Relaxed structures from a DFT study of Zn on Al's site next to interstitial H in Al2O3 (R-3c)

They can include metastable forms, forms that only their symmetry keeps from distorting, and reference structures, such as a clean host or a free molecule. Many lattices were held, and may come from another functional. Learned potentials proposed many of the starting structures, and made any amorphous part.

A supercell with the defect (75 Al, 1 H, 114 O and 1 Zn atoms), relaxed in r2SCAN:
191
Lattice="4.7596 10.9917 -4.3321 7.1393 -9.6178 -4.3321 -11.8989 -1.374 -4.3321" pbc="T T T"
Al -0.001 0.001 -11.072
Al -0.001 -2.748 -10.591
Al -2.377 1.375 -10.594
Al 2.377 1.371 -10.587
O -3.294 -0.004 -9.751
O -0.732 1.261 -9.751
O -3.105 2.864 -9.757
O -0.92 4.122 -9.75
O -3.103 5.391 -9.758
O -3.113 -5.381 -9.742
O -0.918 -4.122 -9.747
O -3.106 -2.861 -9.747
O 1.651 -2.858 -9.749
O -0.727 -1.265 -9.748
O 4.031 -1.261 -9.741
O 1.455 -0.001 -9.743
O 6.216 0 -9.736
O 4.031 1.263 -9.743
O 1.65 2.858 -9.744
Al -4.764 -5.496 -8.905
Al 0 -5.507 -8.912
Al -2.369 -1.385 -8.905
Al 2.379 -1.374 -8.905
Al 7.142 -1.373 -8.9
Al 0.001 2.743 -8.911
Al 4.754 2.749 -8.902
Al -4.755 2.774 -8.937
Al -2.383 6.873 -8.908
Al -4.721 -0.01 -8.457
Al -4.762 -8.243 -8.425
Al -2.377 -4.129 -8.421
Al 2.382 -4.123 -8.425
Al 0.001 -0.004 -8.427
Al 4.755 -0.002 -8.42
Al 9.521 -0.001 -8.414
Al -2.358 4.133 -8.433
Al 2.376 4.122 -8.423
Al -4.76 8.248 -8.422
O -3.847 -9.621 -7.58
O -6.413 -8.356 -7.582
O -1.668 -8.363 -7.567
O -4.033 -6.758 -7.579
O 0.745 -6.795 -7.618
O -6.217 -5.495 -7.582
O -1.456 -5.494 -7.566
O 3.297 -5.501 -7.584
O -4.03 -4.232 -7.578
O 0.733 -4.246 -7.585
O 5.47 -4.226 -7.583
O -6.412 -2.651 -7.572
O -1.642 -2.644 -7.582
O 3.106 -2.634 -7.58
O 7.867 -2.63 -7.58
O -3.82 -1.382 -7.583
O 0.921 -1.377 -7.582
O 5.679 -1.373 -7.578
O 10.441 -1.375 -7.579
O -1.647 -0.116 -7.581
O 3.106 -0.106 -7.574
O 7.868 -0.109 -7.581
O -4.018 1.487 -7.587
O 0.723 1.48 -7.593
O 5.484 1.486 -7.578
O 10.247 1.485 -7.579
O -1.458 2.745 -7.587
O 3.301 2.749 -7.58
O 8.058 2.748 -7.58
O -6.114 2.871 -7.618
O -3.984 4.048 -7.588
O 0.723 4.013 -7.589
O 5.487 4.01 -7.579
O -6.404 5.628 -7.588
O -1.643 5.618 -7.586
O 3.113 5.603 -7.578
O -3.834 6.879 -7.582
O 0.927 6.863 -7.578
O -6.412 8.138 -7.583
O -1.649 8.136 -7.577
O -4.043 9.718 -7.558
O -6.309 -0.179 -7.55
Zn -7.27 1.452 -7.053
Al -7.14 -6.867 -6.747
Al -2.382 -6.872 -6.738
Al 2.376 -6.878 -6.745
Al 0.007 -2.757 -6.742
Al 9.52 -2.754 -6.737
Al -4.76 -2.746 -6.739
Al 4.755 -2.744 -6.736
Al -2.373 1.366 -6.738
Al 2.368 1.382 -6.747
Al 7.135 1.373 -6.749
Al -4.754 5.517 -6.745
Al 0 5.494 -6.738
Al 4.767 5.5 -6.744
Al -2.382 9.624 -6.74
Al -4.757 -5.495 -6.259
Al -0.004 -5.502 -6.265
Al 4.753 -5.494 -6.257
Al -2.372 -1.386 -6.259
Al 2.38 -1.373 -6.259
Al 7.141 -1.378 -6.257
Al -4.712 2.818 -6.315
Al -0.015 2.751 -6.272
Al 4.755 2.75 -6.254
Al -2.377 6.877 -6.256
Al 2.381 6.867 -6.256
Al 7.145 6.885 -6.271
Al 2.376 -9.616 -6.209
Al -7.144 -1.354 -6.23
H -5.62 0.696 -6.202
Al -9.527 2.745 -6.245
O 1.623 2.633 -5.457
O 4.031 -9.733 -5.402
O 1.649 -8.131 -5.405
O 6.402 -8.133 -5.417
O -0.92 -6.873 -5.416
O 3.833 -6.871 -5.416
O -3.108 -5.608 -5.412
O 1.646 -5.613 -5.425
O 6.397 -5.606 -5.407
O -5.487 -4.011 -5.412
O -0.724 -4.014 -5.416
O 4.026 -4.008 -5.417
O -3.296 -2.754 -5.411
O -8.062 -2.747 -5.413
O 1.46 -2.749 -5.423
O 6.215 -2.748 -5.415
O -10.255 -1.485 -5.417
O -5.469 -1.481 -5.391
O -0.726 -1.493 -5.416
O 4.029 -1.481 -5.412
O -3.091 0.091 -5.398
O 1.642 0.108 -5.416
O 6.416 0.108 -5.424
O -5.515 1.303 -5.422
O -10.458 1.373 -5.408
O -0.927 1.371 -5.419
O 3.843 1.383 -5.39
O -3.102 2.64 -5.42
O 6.412 2.638 -5.413
O -7.893 2.651 -5.369
O -5.477 4.232 -5.42
O -0.74 4.239 -5.426
O 4.028 4.229 -5.397
O -3.301 5.504 -5.414
O 1.449 5.501 -5.42
O 6.224 5.516 -5.449
O -0.73 6.765 -5.413
O 4.032 6.764 -5.416
O 1.657 8.351 -5.407
O 6.412 8.361 -5.419
O 3.839 9.62 -5.413
O -7.871 0.065 -5.341
Al 4.76 -8.242 -4.573
Al -2.372 -4.126 -4.573
Al 2.376 -4.123 -4.582
Al -9.53 -0.007 -4.568
Al -0.014 -0.009 -4.573
Al 4.771 -0.008 -4.559
Al -2.38 4.127 -4.573
Al 2.333 4.121 -4.582
Al 4.765 8.254 -4.573
Al -4.676 -0.075 -4.453
Al 2.379 -6.867 -4.093
Al -4.759 -2.776 -4.088
Al 0.003 -2.749 -4.095
Al 4.758 -2.75 -4.088
Al -7.196 1.35 -4.14
Al -2.366 1.379 -4.089
Al 2.334 1.354 -4.111
Al -0.022 5.512 -4.088
Al 4.759 5.525 -4.102
O 3.111 -5.38 -3.261
O 0.923 -4.119 -3.261
O 3.106 -2.853 -3.252
O 0.731 -1.263 -3.253
O 0.695 1.253 -3.257
O -1.656 2.863 -3.25
O 2.871 2.873 -3.3
O -1.646 -2.864 -3.246
O -4.02 -1.297 -3.215
O -6.2 0.005 -3.242
O -1.466 -0.01 -3.247
O 3.309 0.021 -3.244
O -4.008 1.246 -3.227
O 0.861 4.163 -3.243
O 3.11 5.381 -3.246
Al -2.367 -1.385 -2.39
Al 2.383 -1.364 -2.407
Al -0.005 2.759 -2.411
Al -0.004 0.006 -1.928
